Relaxed structures from a DFT study of S at the coincidence interface of Mo(110) with Ti-terminated TiN(111)

They can include metastable forms and reference structures, such as a clean host or a free molecule. Learned potentials proposed many of the starting structures, and made any amorphous part.

A slab (Mo84N39STi52, net moment 8.1 μB), relaxed in r2SCAN with the first 40 atoms held:
176
Lattice="7.2762 2.5725 0 -1.819 12.8626 0 0 0 33.65" pbc="T T F"
N 1.835 0.884 12.577
N 0.319 3.456 12.578
N 3.259 3.461 12.578
N 6.189 3.461 12.577
N 1.681 6.017 12.583
N 4.643 6.024 12.578
N 0.082 8.575 12.595
N 3.031 8.578 12.595
N 5.992 8.583 12.59
N -1.424 11.161 12.583
N 1.496 11.155 12.588
N 4.421 11.15 12.592
N 2.935 13.741 12.579
Ti 1.846 2.611 13.77
Ti 4.768 2.605 13.777
Ti 0.226 5.182 13.75
Ti 3.209 5.189 13.752
Ti 6.176 5.189 13.76
Ti 1.546 7.737 13.759
Ti 4.521 7.745 13.751
Ti -0.001 10.304 13.781
Ti 2.92 10.304 13.777
Ti 5.861 10.306 13.769
Ti -1.424 12.889 13.78
Ti 1.472 12.885 13.781
Ti 4.369 12.88 13.781
Mo 1.382 1.33 16.116
Mo 5.931 3.897 16.137
Mo -0.294 6.532 16.12
Mo 2.426 6.517 16.117
Mo 5.132 6.501 16.129
Mo -1.203 9.114 16.118
Mo 1.534 9.121 16.127
Mo 4.26 9.118 16.127
Mo 0.562 11.66 16.099
Mo 3.323 11.675 16.106
Mo 2.311 14.204 16.103
Mo 5.072 14.217 16.098
Mo 0.544 3.909 16.151
Mo 3.229 3.897 16.155
Ti 1.794 2.604 6.5
Ti 4.732 2.603 6.501
Ti 0.252 5.179 6.499
Ti 3.193 5.178 6.499
Ti 6.132 5.177 6.5
Ti 1.647 7.751 6.5
Ti 4.588 7.751 6.5
Ti 0.105 10.322 6.502
Ti 3.043 10.323 6.502
Ti 5.983 10.323 6.502
Ti -1.427 12.893 6.501
Ti 1.509 12.894 6.502
Ti 4.445 12.894 6.502
N 0.342 1.745 7.635
N 3.278 1.745 7.637
N 1.742 4.319 7.634
N 4.68 4.318 7.634
N 0.195 6.888 7.636
N 3.137 6.89 7.635
N 6.077 6.891 7.634
N 1.591 9.459 7.639
N 4.531 9.46 7.637
N 0.055 12.033 7.64
N 2.991 12.032 7.64
N 5.929 12.031 7.64
N 4.395 14.606 7.638
Ti 1.824 0.884 8.855
Ti 0.289 3.459 8.851
Ti 3.228 3.459 8.852
Ti 6.165 3.458 8.854
Ti 1.683 6.03 8.852
Ti 4.625 6.031 8.851
Ti 0.136 8.598 8.857
Ti 3.076 8.599 8.855
Ti 6.017 8.601 8.854
Ti -1.401 11.171 8.857
Ti 1.536 11.17 8.857
Ti 4.473 11.169 8.858
Ti 2.94 13.745 8.856
N 1.789 2.6 10.114
N 4.723 2.6 10.116
N 0.242 5.168 10.114
N 3.186 5.169 10.113
N 6.127 5.171 10.113
N 1.625 7.738 10.118
N 4.571 7.739 10.115
N 0.079 10.311 10.122
N 3.017 10.31 10.122
N 5.958 10.31 10.121
N -1.441 12.889 10.118
N 1.49 12.887 10.12
N 4.422 12.885 10.121
Ti 0.354 1.742 11.386
Ti 3.289 1.742 11.387
Ti 1.744 4.31 11.38
Ti 4.69 4.313 11.383
Ti 0.168 6.869 11.377
Ti 3.118 6.873 11.375
Ti 6.07 6.878 11.377
Ti 1.562 9.44 11.381
Ti 4.5 9.439 11.379
Ti 0.05 12.024 11.383
Ti 2.976 12.02 11.382
Ti 5.905 12.016 11.382
Ti 4.399 14.601 11.384
Mo 2.362 2.641 18.339
Mo 5.093 2.64 18.332
Mo 0.578 7.796 18.34
Mo -0.346 10.373 18.319
Mo 2.39 10.373 18.324
Mo 5.123 10.371 18.331
Mo -1.272 12.935 18.321
Mo 1.461 12.939 18.317
Mo 4.196 12.944 18.314
Mo -0.367 2.645 18.354
Mo 1.465 5.224 18.372
Mo 4.183 5.22 18.361
Mo 3.304 7.796 18.358
Mo 6.023 7.796 18.368
Mo 0.56 11.655 20.55
Mo 1.465 1.358 20.562
Mo 0.561 3.93 20.57
Mo 3.287 3.93 20.571
Mo 6.011 3.932 20.562
Mo -0.352 6.514 20.57
Mo 2.375 6.508 20.57
Mo 5.107 6.508 20.575
Mo -1.256 9.083 20.556
Mo 1.47 9.084 20.563
Mo 4.197 9.083 20.563
Mo 3.292 11.655 20.555
Mo 2.375 14.225 20.554
Mo 5.105 14.223 20.555
Mo -0.35 2.649 22.8
Mo 2.381 2.65 22.8
Mo 5.11 2.645 22.8
Mo 1.467 5.225 22.805
Mo 4.195 5.221 22.803
Mo 0.557 7.796 22.802
Mo 3.285 7.798 22.804
Mo 6.022 7.79 22.793
Mo -0.351 10.369 22.792
Mo 2.378 10.368 22.777
Mo 5.106 10.367 22.796
Mo -1.265 12.943 22.786
Mo 1.471 12.936 22.797
Mo 4.198 12.939 22.794
Mo 1.472 1.368 25.032
Mo 0.557 3.934 25.041
Mo 3.289 3.934 25.047
Mo 6.02 3.933 25.038
Mo 2.353 6.508 25.05
Mo 5.104 6.502 25.038
Mo -1.262 9.084 25.032
Mo 1.45 9.092 25.049
Mo 4.172 9.053 24.994
Mo 3.304 11.646 25.047
Mo 0.582 11.685 24.988
Mo 2.403 14.225 25.044
Mo -0.364 6.517 25.057
Mo 5.118 14.219 25.05
Mo 3.266 7.798 27.142
Mo 1.488 12.937 27.14
Mo -0.347 2.65 27.166
Mo 5.127 2.639 27.169
Mo 2.382 2.653 27.162
Mo 1.453 5.232 27.17
Mo 4.199 5.218 27.162
Mo 0.537 7.8 27.241
Mo 6.013 7.781 27.156
Mo 5.054 10.285 27.184
Mo 2.376 10.368 27.15
Mo -0.306 10.452 27.182
Mo 4.213 12.936 27.239
Mo -1.256 12.954 27.155
S -1.249 9.074 28.882
